Relaxed structures from a DFT study of Al on W's site in a stack of orthorhombic Hf0.5Zr0.5O2 between W(001) electrodes

They can include metastable forms and reference structures, such as a clean host or a free molecule. Learned potentials proposed many of the starting structures, and made any amorphous part.

A periodic cell (AlHf30O120W77Zr30), relaxed in r2SCAN:
258
Lattice="11.3919 0 0 0.3881 11.6729 0 0.2704 -0.4301 26.0584" pbc="T T T"
W 10.216 6.891 0.035
W 9.485 11.407 0.05
W 10.873 2.371 0.082
W 3.979 3.271 0.087
W 8.309 4.182 0.059
W 11.278 0.147 1.448
W 8.692 1.961 1.427
W 10.564 4.662 1.439
W 9.823 9.12 1.432
W 2.821 10.004 1.43
W 7.255 10.921 1.432
W 4.241 1.068 1.536
W 1.718 2.86 1.458
W 6.157 3.749 1.461
W 3.603 5.506 1.502
W 7.998 6.459 1.468
W 1.006 7.362 1.466
W 5.448 8.277 1.49
W 2.086 0.607 3.097
W 6.493 1.502 3.054
W 10.914 2.419 3.095
W 3.924 3.307 3.128
W 8.354 4.21 3.102
W 1.355 5.087 3.07
W 5.805 6.006 3.068
W 10.193 6.898 3.096
W 3.224 7.775 3.058
W 7.635 8.684 3.09
W 0.644 9.574 3.103
W 5.037 10.474 3.057
W 9.469 11.361 3.081
W 11.298 0.16 4.595
W 4.296 1.056 4.604
W 8.706 1.954 4.573
W 1.738 2.855 4.604
W 6.133 3.742 4.596
W 10.543 4.664 4.617
W 3.571 5.548 4.632
W 1.007 7.331 4.615
W 5.434 8.236 4.621
W 9.842 9.119 4.624
W 2.851 10.029 4.591
W 7.259 10.925 4.551
W 7.986 6.448 4.672
W 6.517 1.538 6.207
W 10.911 2.427 6.2
W 8.299 4.167 6.209
W 1.334 5.042 6.229
W 5.763 5.952 6.181
W 3.214 7.793 6.191
W 0.698 9.594 6.245
W 5.039 10.457 6.191
W 9.474 11.344 6.177
W 2.1 0.597 6.269
W 3.937 3.34 6.271
W 10.214 6.906 6.285
W 7.648 8.704 6.255
W 7.26 10.93 7.505
W 4.326 1.086 7.611
W 11.192 0.131 7.675
W 8.906 1.971 7.676
W 1.711 2.836 7.662
W 6.115 3.783 7.701
W 10.357 4.661 7.734
W 1.046 7.302 7.67
W 5.405 8.151 7.718
W 2.946 9.984 7.713
W 3.548 5.625 7.809
Al 7.905 6.425 7.765
W 10.066 9.29 7.814
O 4.592 6.931 9.247
O 7.268 -0.121 9.319
O 9.95 1.032 9.291
O 2.006 6.242 9.278
O 4.415 0.914 9.622
O 0.938 2.475 9.644
O 6.085 3.429 9.725
O 11.014 4.833 9.749
O 3.13 10.309 9.68
Hf 2.353 0.702 9.763
O 9.671 9.62 9.78
Hf 6.307 1.438 10.235
Hf 1.747 4.353 10.205
Hf 9.131 5.9 10.222
Hf 7.659 9.675 10.161
Hf 10.356 2.829 10.284
Hf 4.26 8.754 10.329
Hf 5.411 5.261 10.36
Hf 0.909 7.509 10.544
Hf 11.004 11.102 10.473
O 3.542 4.617 11.251
O 5.957 9.192 11.336
O 1.06 -0.079 11.365
O 7.347 5.887 11.398
O 10.471 6.924 11.374
O 11.767 9.262 11.421
O 2.634 2.033 11.486
O 7.849 2.176 11.47
O 9.355 4.305 11.515
O 2.642 8.142 11.572
O 7.361 11.28 11.597
O 4.89 6.897 11.673
O 10.376 1.368 11.811
O 0.483 3.558 11.893
O 1.385 5.924 11.857
O 8.271 8.435 11.861
O 5.268 1.38 12.117
O 3.872 10.515 12.102
O 5.724 4.136 12.242
O 9.884 10.684 12.209
Zr 0.939 1.659 12.688
Zr 4.092 2.921 12.699
Zr 7.648 3.937 12.732
Zr 6.562 7.584 12.717
Zr 2.046 9.968 12.705
Zr 8.469 0.65 12.779
Zr 3.271 6.3 12.785
Zr 10.086 8.709 12.751
Zr 5.677 11.028 12.793
Zr 11.017 5.183 12.86
O 10.408 6.957 13.943
O 1.039 -0.054 13.961
O 2.588 2.101 14.031
O 9.444 4.479 14.027
O 3.41 4.609 13.976
O 0.526 9.118 14.017
O 5.924 9.256 13.962
O 7.059 -0.193 14.111
O 7.931 2.33 14.055
O 4.997 6.769 14.123
O 2.534 7.323 14.425
O 9.743 0.607 14.542
O 11.522 2.662 14.45
O 7.038 4.991 14.514
O 7.737 7.571 14.455
O 4.612 0.244 14.611
O 5.22 2.914 14.627
O 0.795 5.255 14.551
O 9.48 9.566 14.591
O 3.173 9.884 14.592
Hf 2.708 0.214 15.318
Hf 9.667 2.575 15.307
Hf 1.865 3.637 15.314
Hf 5.143 4.908 15.308
Hf 8.724 6.015 15.305
Hf 0.654 7.301 15.295
Hf 4.259 8.341 15.334
Hf 7.568 9.609 15.297
Hf 11.18 10.696 15.257
Hf 6.298 1.365 15.353
O 0.914 -0.271 16.545
O 3.369 4.411 16.545
O 10.296 6.741 16.458
O 5.794 9.077 16.537
O 2.455 1.903 16.555
O 7.848 2.086 16.592
O 9.361 4.261 16.553
O 11.812 8.927 16.632
O 7.303 11.243 16.585
O 4.892 6.583 16.653
O 10.311 1.648 17.03
O 0.693 3.653 17.027
O 1.342 6.325 17.042
O 8.222 8.623 17.016
O 10.034 10.689 16.971
O 5.183 1.35 17.108
O 5.827 4 17.096
O 7.625 6.018 17.089
O 3.112 8.342 17.062
O 3.728 10.975 17.097
Zr 8.614 0.52 17.831
Zr 10.992 5.193 17.755
Zr 10.062 8.702 17.83
Zr 0.792 1.589 17.867
Zr 4.105 2.889 17.887
Zr 7.694 3.971 17.875
Zr 3.185 6.344 17.897
Zr 6.517 7.553 17.874
Zr 2.032 9.874 17.91
Zr 5.612 11.007 17.852
O 10.42 6.974 18.957
O 7.04 -0.147 19.099
O 1.178 -0.044 19.122
O 2.559 2.214 19.104
O 9.522 4.467 19.118
O 3.549 4.673 19.106
O 5.952 9.346 19.111
O 7.988 2.318 19.186
O 5.077 6.881 19.282
O 0.556 9.169 19.363
O 9.444 9.806 19.43
O 9.813 0.611 19.49
O 0.858 5.265 19.517
O 4.65 0.328 19.615
O 11.506 2.626 19.568
O 7.059 4.98 19.647
O 7.851 7.677 19.556
O 3.344 9.837 19.612
O 5.281 2.913 19.687
O 2.635 7.315 19.66
Hf 0.663 7.219 20.238
Hf 8.835 6.085 20.319
Hf 7.599 9.681 20.255
Hf 6.436 1.349 20.433
Hf 9.651 2.562 20.42
Hf 1.785 3.653 20.361
Hf 5.145 5.018 20.381
Hf 2.825 0.053 20.46
Hf 4.344 8.372 20.637
Hf 11.115 10.756 20.579
O 10.408 6.696 21.432
O 2.533 1.824 21.645
O 3.285 4.435 21.648
O 7.551 11.196 21.599
O 9.456 4.321 21.722
O 6.187 8.923 21.716
O 1.461 11.212 21.685
O 7.938 2.203 21.781
O 10.295 1.032 21.871
O 4.851 6.52 21.9
O 10.397 9.557 21.922
O 0.561 3.422 22.029
O 5.791 3.897 22.025
O 7.667 6.255 22.01
O 1.321 6.418 21.983
O 5.25 1.185 22.115
O 4.106 10.761 22.094
O 3.098 8.274 22.277
Zr 4.157 2.788 22.556
Zr 7.607 4.302 22.732
Zr 0.786 1.338 22.76
Zr 11.181 5.308 22.782
Zr 6.027 10.959 22.985
Zr 3.054 6.292 23.053
Zr 6.412 7.414 23.354
Zr 8.885 1.216 23.512
Zr 2.858 9.86 23.643
Zr 10.201 8.919 23.933
O 6.954 0.647 24.03
O 1.515 5.044 24.002
O 8.056 8.448 23.973
O 0.929 9.204 24.019
O 1.944 0.279 24.096
O 6.607 5.433 24.14
O 10.373 6.624 24.109
O 5.211 9.358 24.112
O 9.781 10.996 24.096
O 10.858 1.882 24.209
O 8.516 3.252 24.209
O 3.816 3.328 24.341
W 6.463 0.79 25.917
W 1.761 4.994 25.917
W 5.185 10.18 25.932
W 2.436 0.076 26.034
W 6.002 5.797 25.972
W 3.638 7.11 25.979
W 7.859 8.239 26.036
W 0.947 9.171 26.042

A periodic cell (AlHf30O120W77Zr30), relaxed in r2SCAN:
258
Lattice="11.3919 0 0 0.3881 11.6729 0 0.2704 -0.4301 26.0584" pbc="T T T"
W 10.172 6.792 0.033
W 10.839 2.284 0.084
W 3.93 3.182 0.089
W 8.265 4.095 0.06
W 9.441 11.313 0.051
W 8.645 1.869 1.429
W 10.516 4.563 1.435
W 9.776 9.031 1.431
W 7.205 10.838 1.444
W 11.225 0.054 1.462
W 1.669 2.768 1.469
W 6.105 3.663 1.464
W 3.548 5.418 1.505
W 7.946 6.372 1.467
W 0.951 7.281 1.468
W 5.396 8.199 1.494
W 2.772 9.917 1.468
W 4.192 0.985 1.564
W 2.033 0.509 3.117
W 6.443 1.41 3.062
W 10.862 2.312 3.102
W 3.872 3.214 3.136
W 8.296 4.108 3.088
W 1.299 4.996 3.071
W 5.741 5.909 3.06
W 10.13 6.802 3.093
W 3.159 7.687 3.075
W 7.571 8.59 3.088
W 0.59 9.482 3.123
W 4.982 10.39 3.072
W 9.411 11.255 3.091
W 11.24 0.05 4.623
W 4.245 0.957 4.628
W 8.653 1.836 4.588
W 1.687 2.757 4.614
W 6.08 3.644 4.604
W 10.486 4.548 4.596
W 3.51 5.456 4.63
W 0.937 7.242 4.625
W 5.354 8.143 4.618
W 9.769 9.014 4.622
W 2.782 9.941 4.639
W 7.201 10.824 4.584
W 7.92 6.335 4.662
W 6.464 1.43 6.215
W 10.867 2.311 6.206
W 8.263 4.025 6.178
W 1.291 4.971 6.221
W 5.68 5.84 6.179
W 3.139 7.701 6.209
W 7.547 8.567 6.223
W 4.989 10.376 6.218
W 9.414 11.241 6.194
W 2.048 0.515 6.297
W 3.889 3.254 6.286
W 10.123 6.778 6.28
W 0.584 9.46 6.321
W 4.318 1.032 7.62
W 7.263 10.821 7.605
W 11.187 0.047 7.704
W 8.813 1.819 7.731
W 1.675 2.776 7.688
W 6.14 3.664 7.716
W 10.384 4.466 7.66
Al 7.781 6.206 7.69
W 0.928 7.153 7.741
W 5.274 8.05 7.66
W 9.709 9.024 7.722
W 3.436 5.538 7.799
W 2.89 9.943 7.77
O 7.418 -0.007 9.304
O 9.975 1.049 9.29
O 2.067 6.147 9.33
O 4.655 6.955 9.289
Hf 9.861 6.589 9.469
O 4.47 0.916 9.636
Hf 2.409 0.782 9.742
O 0.877 2.438 9.676
O 11.072 4.753 9.684
O 9.39 8.584 9.712
O 3.143 10.338 9.696
O 6.006 3.508 9.752
Hf 6.354 1.516 10.203
Hf 10.201 2.928 10.316
Hf 1.79 4.246 10.32
Hf 4.344 8.817 10.363
Hf 7.939 9.846 10.388
Hf 5.535 5.374 10.465
Hf 11.24 11.282 10.525
Hf 1.098 7.551 10.585
O 6.14 9.216 11.175
O 3.641 4.734 11.264
O 1.246 0.045 11.419
O 2.643 2.306 11.414
O 8 2.268 11.397
O 10.644 7.009 11.43
O 0.442 9.401 11.374
O 9.396 4.471 11.53
O 6.911 -0.175 11.599
O 7.242 6.025 11.562
O 2.722 8.233 11.636
O 9.616 10.661 11.588
O 4.879 7.049 11.714
O 10.453 1.337 11.826
O 0.436 3.61 11.94
O 1.456 5.94 11.878
O 5.249 1.479 12.126
O 3.991 10.474 12.063
O 8.295 8.58 12.166
O 5.798 4.172 12.275
Zr 8.516 0.718 12.718
Zr 0.997 1.78 12.715
Zr 4.153 3.034 12.699
Zr 7.759 4.082 12.703
Zr 10.941 5.321 12.737
Zr 10.192 8.756 12.701
Zr 2.146 10.039 12.74
Zr 3.314 6.363 12.819
Zr 6.616 7.592 12.757
Zr 5.705 11.13 12.827
O 1.09 0.011 13.969
O 2.633 2.174 14.014
O 7.98 2.379 13.991
O 3.452 4.679 14.006
O 10.383 7.046 13.955
O 0.568 9.18 13.985
O 5.937 9.345 13.967
O 7.113 -0.125 14.088
O 9.501 4.54 14.051
O 5.037 6.81 14.153
O 9.802 0.642 14.441
O 11.576 2.678 14.503
O 7.093 5.037 14.548
O 0.799 5.319 14.539
O 2.571 7.401 14.45
O 9.525 9.71 14.456
O 4.643 0.321 14.618
O 7.705 7.624 14.601
O 3.225 9.957 14.587
O 5.253 2.977 14.663
Hf 11.227 10.755 15.25
Hf 2.739 0.293 15.337
Hf 6.343 1.428 15.339
Hf 9.69 2.632 15.277
Hf 1.872 3.735 15.309
Hf 5.194 4.957 15.327
Hf 8.757 6.069 15.334
Hf 0.681 7.315 15.286
Hf 4.313 8.399 15.339
Hf 7.621 9.658 15.262
O 0.953 -0.219 16.547
O 10.332 6.794 16.48
O 5.832 9.149 16.541
O 2.49 1.966 16.556
O 7.888 2.14 16.565
O 9.403 4.296 16.563
O 3.398 4.475 16.558
O 11.845 8.978 16.606
O 7.343 11.299 16.565
O 4.943 6.643 16.668
O 10.052 10.725 16.934
O 10.338 1.668 16.99
O 0.731 3.702 17.049
O 1.37 6.369 17.049
O 8.266 8.691 17.02
O 5.225 1.397 17.11
O 5.852 4.054 17.131
O 7.68 6.056 17.145
O 3.155 8.389 17.07
O 3.757 11.027 17.101
Zr 8.637 0.557 17.81
Zr 11.014 5.231 17.768
Zr 10.107 8.734 17.824
Zr 5.655 11.045 17.831
Zr 0.814 1.629 17.854
Zr 4.123 2.93 17.878
Zr 7.728 4.009 17.881
Zr 3.224 6.381 17.896
Zr 6.55 7.609 17.867
Zr 2.061 9.909 17.902
O 10.433 7.007 18.972
O 7.067 -0.121 19.094
O 1.194 -0.012 19.124
O 2.579 2.241 19.104
O 9.543 4.494 19.131
O 3.56 4.703 19.116
O 5.973 9.381 19.108
O 8.009 2.34 19.175
O 5.104 6.906 19.285
O 0.575 9.191 19.345
O 9.467 9.836 19.424
O 9.841 0.634 19.465
O 0.863 5.289 19.539
O 4.668 0.341 19.611
O 11.516 2.648 19.556
O 7.862 7.704 19.573
O 3.353 9.853 19.612
O 5.287 2.93 19.696
O 7.079 4.983 19.677
O 2.647 7.33 19.668
Hf 8.837 6.106 20.328
Hf 0.673 7.244 20.251
Hf 7.619 9.703 20.252
Hf 2.843 0.072 20.447
Hf 6.441 1.365 20.424
Hf 9.667 2.574 20.419
Hf 1.793 3.666 20.36
Hf 5.162 5.032 20.382
Hf 4.349 8.386 20.633
Hf 11.124 10.771 20.568
O 10.409 6.71 21.446
O 2.528 1.824 21.645
O 7.569 11.202 21.611
O 9.457 4.324 21.731
O 3.28 4.439 21.663
O 6.194 8.936 21.717
O 1.474 11.196 21.694
O 7.943 2.2 21.772
O 10.292 1.009 21.858
O 4.851 6.524 21.903
O 10.409 9.554 21.909
O 0.542 3.407 22.019
O 5.79 3.9 22.032
O 7.667 6.256 22.024
O 1.314 6.426 21.997
O 5.254 1.178 22.106
O 4.103 10.763 22.086
O 3.095 8.269 22.27
Zr 4.159 2.777 22.548
Zr 7.607 4.293 22.733
Zr 0.777 1.33 22.758
Zr 11.175 5.298 22.777
Zr 3.047 6.279 23.044
Zr 6.018 10.938 22.974
Zr 6.395 7.4 23.353
Zr 8.855 1.169 23.497
Zr 2.813 9.87 23.602
Zr 10.18 8.884 23.904
O 6.925 0.614 24.046
O 1.504 5.015 23.993
O 8.04 8.42 23.981
O 0.906 9.164 24.014
O 1.914 0.27 24.107
O 6.583 5.414 24.137
O 10.333 6.58 24.115
O 5.182 9.337 24.097
O 9.739 10.946 24.094
O 10.824 1.825 24.209
O 8.477 3.2 24.206
O 3.767 3.232 24.346
W 6.402 0.722 25.928
W 1.707 4.925 25.913
W 5.116 10.129 25.924
W 2.405 -0.018 26.039
W 5.947 5.734 25.963
W 3.59 7.032 25.997
W 7.818 8.195 26.045
W 0.925 9.117 26.04

A periodic cell (AlHf30O120W77Zr30), relaxed in r2SCAN:
258
Lattice="11.3919 0 0 0.3881 11.6729 0 0.2704 -0.4301 26.0584" pbc="T T T"
W 10.251 6.903 0.031
W 10.921 2.392 0.08
W 4.057 3.293 0.074
W 8.368 4.199 0.057
W 9.53 11.425 0.051
W 11.331 0.172 1.446
W 8.746 1.982 1.437
W 1.778 2.875 1.447
W 10.623 4.679 1.434
W 1.062 7.382 1.446
W 9.881 9.144 1.426
W 2.879 10.027 1.422
W 7.316 10.946 1.436
W 4.298 1.087 1.541
W 6.221 3.769 1.468
W 3.664 5.526 1.501
W 8.052 6.475 1.468
W 5.511 8.302 1.477
W 3.292 7.799 3.041
W 2.147 0.634 3.087
W 6.56 1.524 3.07
W 10.967 2.438 3.1
W 3.994 3.328 3.119
W 8.415 4.228 3.108
W 1.415 5.102 3.055
W 5.869 6.025 3.066
W 10.255 6.916 3.078
W 7.701 8.71 3.087
W 0.711 9.602 3.081
W 5.106 10.503 3.053
W 9.527 11.387 3.087
W 11.358 0.189 4.592
W 4.362 1.073 4.602
W 8.764 1.975 4.605
W 1.792 2.873 4.59
W 6.204 3.763 4.62
W 10.605 4.678 4.609
W 3.636 5.569 4.624
W 1.076 7.35 4.583
W 5.513 8.265 4.604
W 9.908 9.151 4.612
W 2.926 10.058 4.569
W 7.332 10.947 4.575
W 8.059 6.461 4.673
W 2.169 0.622 6.244
W 6.591 1.532 6.242
W 10.968 2.465 6.234
W 3.997 3.341 6.248
W 1.407 5.067 6.212
W 5.836 5.987 6.164
W 10.307 6.947 6.22
W 3.299 7.83 6.157
W 0.791 9.612 6.196
W 5.138 10.493 6.199
W 9.543 11.368 6.184
W 8.394 4.18 6.26
W 7.71 8.735 6.279
W 11.264 0.117 7.648
W 4.405 1.095 7.617
W 1.774 2.849 7.614
W 1.145 7.322 7.624
W 7.375 10.971 7.601
W 6.098 3.854 7.723
W 10.561 4.783 7.721
Al 8.053 6.497 7.711
W 5.411 8.129 7.663
W 3.043 10.041 7.677
W 8.863 1.993 7.79
W 3.633 5.604 7.848
W 10.204 9.227 7.79
O 10.165 1.04 9.24
O 2.049 6.426 9.267
O 4.75 6.955 9.252
O 7.564 -0.039 9.385
Hf 8.224 4.394 9.529
O 4.431 0.984 9.64
O 1.205 2.521 9.616
O 3.126 10.3 9.645
O 11.178 4.799 9.706
O 9.736 9.454 9.693
Hf 2.406 0.671 9.826
O 6.236 3.546 9.863
Hf 1.801 4.492 10.105
Hf 6.353 1.436 10.195
Hf 10.574 2.804 10.267
Hf 4.175 8.693 10.362
Hf 5.228 5.24 10.49
Hf 0.726 7.526 10.521
Hf 7.828 9.773 10.453
Hf 10.979 11.078 10.451
O 6.004 8.989 11.129
O 1.021 -0.138 11.35
O 9.281 4.192 11.384
O 3.445 4.489 11.356
O 7.115 5.837 11.412
O 10.443 6.955 11.479
O 2.48 8.172 11.536
O 11.662 9.294 11.474
O 2.606 1.81 11.637
O 7.714 2.146 11.591
O 7.122 11.332 11.566
O 4.651 6.895 11.715
O 10.325 1.297 11.791
O 1.332 5.924 11.76
O 0.467 3.527 11.905
O 9.508 10.613 11.88
O 8.197 8.42 12.019
O 3.876 10.336 12.024
O 5.198 1.394 12.152
O 5.619 4.115 12.377
Zr 10.834 5.24 12.615
Zr 0.871 1.634 12.745
Zr 7.589 3.945 12.747
Zr 6.487 7.463 12.674
Zr 2.006 9.928 12.715
Zr 8.409 0.642 12.791
Zr 4.026 2.858 12.793
Zr 10.052 8.642 12.757
Zr 5.539 11.069 12.85
Zr 3.094 6.255 12.866
O 9.392 4.483 13.947
O 5.846 9.244 13.913
O 0.986 -0.084 13.979
O 3.351 4.607 14.046
O 10.281 6.936 13.985
O 0.466 9.092 14.021
O 6.989 -0.212 14.085
O 2.498 2.118 14.118
O 7.877 2.318 14.101
O 4.937 6.738 14.132
O 0.752 5.276 14.417
O 2.475 7.372 14.437
O 9.713 0.576 14.479
O 11.468 2.636 14.503
O 7.626 7.544 14.496
O 9.425 9.604 14.54
O 4.539 0.276 14.625
O 7.005 4.964 14.563
O 3.156 9.907 14.568
O 5.149 2.893 14.715
Hf 7.504 9.578 15.245
Hf 9.615 2.575 15.303
Hf 1.763 3.697 15.315
Hf 5.099 4.899 15.318
Hf 8.691 6.006 15.28
Hf 0.569 7.251 15.277
Hf 4.237 8.34 15.309
Hf 11.139 10.67 15.275
Hf 2.63 0.232 15.361
Hf 6.274 1.358 15.372
O 9.326 4.254 16.528
O 10.249 6.727 16.48
O 5.753 9.082 16.52
O 2.406 1.901 16.61
O 7.808 2.081 16.618
O 3.318 4.411 16.574
O 11.759 8.906 16.63
O 7.264 11.233 16.56
O 1.263 11.382 16.562
O 4.862 6.583 16.654
O 10.275 1.626 17.01
O 1.313 6.289 16.993
O 8.188 8.631 16.993
O 9.991 10.68 16.971
O 5.158 1.343 17.134
O 0.64 3.655 17.05
O 5.782 4.012 17.14
O 7.609 6.011 17.117
O 3.082 8.337 17.055
O 3.693 10.973 17.11
Zr 8.583 0.516 17.833
Zr 10.952 5.195 17.768
Zr 10.014 8.693 17.832
Zr 5.588 11.003 17.844
Zr 0.745 1.588 17.889
Zr 4.06 2.886 17.884
Zr 7.657 3.977 17.877
Zr 3.155 6.331 17.881
Zr 6.494 7.55 17.851
Zr 2.011 9.85 17.918
O 10.406 6.977 18.967
O 7.017 -0.157 19.088
O 1.14 -0.051 19.137
O 2.543 2.186 19.141
O 9.497 4.463 19.115
O 3.509 4.665 19.12
O 5.921 9.335 19.104
O 7.962 2.313 19.192
O 5.064 6.863 19.273
O 0.542 9.168 19.367
O 9.433 9.81 19.444
O 9.807 0.619 19.478
O 0.844 5.274 19.516
O 7.841 7.682 19.538
O 4.646 0.319 19.631
O 11.492 2.639 19.586
O 2.619 7.322 19.642
O 3.325 9.845 19.623
O 5.251 2.913 19.704
O 7.054 4.968 19.68
Hf 0.651 7.226 20.242
Hf 7.576 9.683 20.241
Hf 8.822 6.093 20.316
Hf 6.413 1.353 20.426
Hf 9.624 2.567 20.419
Hf 1.785 3.662 20.365
Hf 5.128 5.008 20.379
Hf 2.809 0.073 20.45
Hf 4.342 8.365 20.612
Hf 11.124 10.77 20.564
O 10.402 6.698 21.437
O 7.545 11.201 21.586
O 2.541 1.834 21.667
O 9.459 4.325 21.72
O 3.283 4.444 21.66
O 6.182 8.928 21.708
O 1.463 11.224 21.694
O 7.936 2.212 21.787
O 10.297 1.049 21.867
O 4.857 6.525 21.895
O 10.432 9.562 21.923
O 0.576 3.439 22.045
O 5.786 3.911 22.038
O 7.677 6.273 22.015
O 1.325 6.43 21.982
O 5.264 1.21 22.133
O 4.111 10.797 22.1
O 3.111 8.287 22.271
Zr 4.158 2.802 22.58
Zr 7.609 4.312 22.727
Zr 0.793 1.35 22.761
Zr 11.189 5.315 22.779
Zr 3.065 6.302 23.047
Zr 6.034 10.98 22.978
Zr 6.426 7.432 23.349
Zr 8.902 1.236 23.511
Zr 2.885 9.88 23.628
Zr 10.228 8.939 23.912
O 6.983 0.649 24.028
O 1.525 5.067 24.005
O 8.082 8.462 23.966
O 0.957 9.219 24.018
O 1.965 0.302 24.1
O 6.628 5.454 24.14
O 10.412 6.652 24.112
O 5.234 9.38 24.113
O 9.819 11.015 24.096
O 10.874 1.9 24.213
O 8.532 3.272 24.207
O 3.838 3.409 24.358
W 6.495 0.827 25.911
W 1.82 5.002 25.912
W 5.231 10.212 25.929
W 2.482 0.098 26.027
W 6.045 5.814 25.975
W 3.683 7.129 25.977
W 7.915 8.264 26.033
W 1.002 9.196 26.035
